Relaxed surfaces of La3MgN (Pm-3m)

Miller indices refer to the conventional cell with roughly a = 5.2 Å. A slab's termination, or an adsorbate's site, needn't be the most stable one. Unless it was free, the lattice is the bulk crystal's, which may come from another functional.

A (100) slab (6 La, 2 Mg and 2 N atoms), relaxed in RPBE with the first 5 atoms held:
10
Lattice="5.2232 0 0 0 5.2232 0 0 0 23.4747" pbc="T T F"
La 2.612 2.612 6.818
Mg 0 0 6.877
La 2.612 0 9.182
La 0 2.612 9.182
N 2.612 2.612 9.182
La 2.612 2.612 11.816
Mg 0 0 11.877
N 2.612 2.612 14.288
La 2.612 0 14.511
La 0 2.612 14.511

A (100) slab (6 La, 2 Mg and 2 N atoms), relaxed in RPBE with the first 5 atoms held:
10
Lattice="5.2232 0 0 0 5.2232 0 0 0 23.4747" pbc="T T F"
La 2.612 0 6.49
La 0 2.612 6.49
N 2.612 2.612 6.707
Mg 0 0 9.182
La 2.612 2.612 9.182
La 2.612 0 11.789
La 0 2.612 11.789
N 2.612 2.612 11.968
Mg 0 0 14.105
La 2.612 2.612 14.251

A (100) slab with H added as an adsorbate (1 H, 6 La, 2 Mg and 2 N atoms), relaxed in RPBE with the first 5 atoms held:
11
Lattice="5.2232 0 0 0 5.2232 0 0 0 23.4747" pbc="T T F"
La 2.612 2.612 6.818
Mg 0 0 6.877
La 2.612 0 9.182
La 0 2.612 9.182
N 2.612 2.612 9.182
Mg 5.211 0.012 11.803
La 2.619 2.604 11.762
N 2.475 2.748 14.321
La 0.024 2.635 14.452
La 2.588 5.199 14.452
H 5.195 0.028 15.136

A (100) slab with H added as an adsorbate (1 H, 6 La, 2 Mg and 2 N atoms), relaxed in RPBE with the first 5 atoms held:
11
Lattice="5.2232 0 0 0 5.2232 0 0 0 23.4747" pbc="T T F"
La 2.612 0 6.49
La 0 2.612 6.49
N 2.612 2.612 6.707
Mg 0 0 9.182
La 2.612 2.612 9.182
La 2.605 0 11.818
La 5.204 2.612 11.765
N 2.597 2.612 11.957
Mg 0.036 0 14.097
H 2.235 0 14.276
La 2.587 2.612 14.273

A (100) slab with H added as an adsorbate (1 H, 6 La, 2 Mg and 2 N atoms), relaxed in RPBE with the first 5 atoms held:
11
Lattice="5.2232 0 0 0 5.2232 0 0 0 23.4747" pbc="T T F"
La 2.612 0 6.49
La 0 2.612 6.49
N 2.612 2.612 6.707
Mg 0 0 9.182
La 2.612 2.612 9.182
La 2.611 0 11.776
La 0 2.612 11.804
N 2.612 2.612 11.954
Mg 0 0 14.098
La 2.612 2.612 14.273
H 5.222 2.612 14.263

A (100) slab (6 La, 2 Mg and 2 N atoms), relaxed in RPBE with the first 5 atoms held:
10
Lattice="5.2232 0 0 0 5.2232 0 0 0 23.4747" pbc="T T F"
La 2.612 2.612 6.818
Mg 0 0 6.877
La 2.612 0 9.182
La 0 2.612 9.182
N 2.612 2.612 9.182
La 2.626 2.598 11.789
Mg 5.211 0.012 11.875
N 2.479 2.745 14.282
La 0.029 2.64 14.503
La 2.584 5.195 14.503
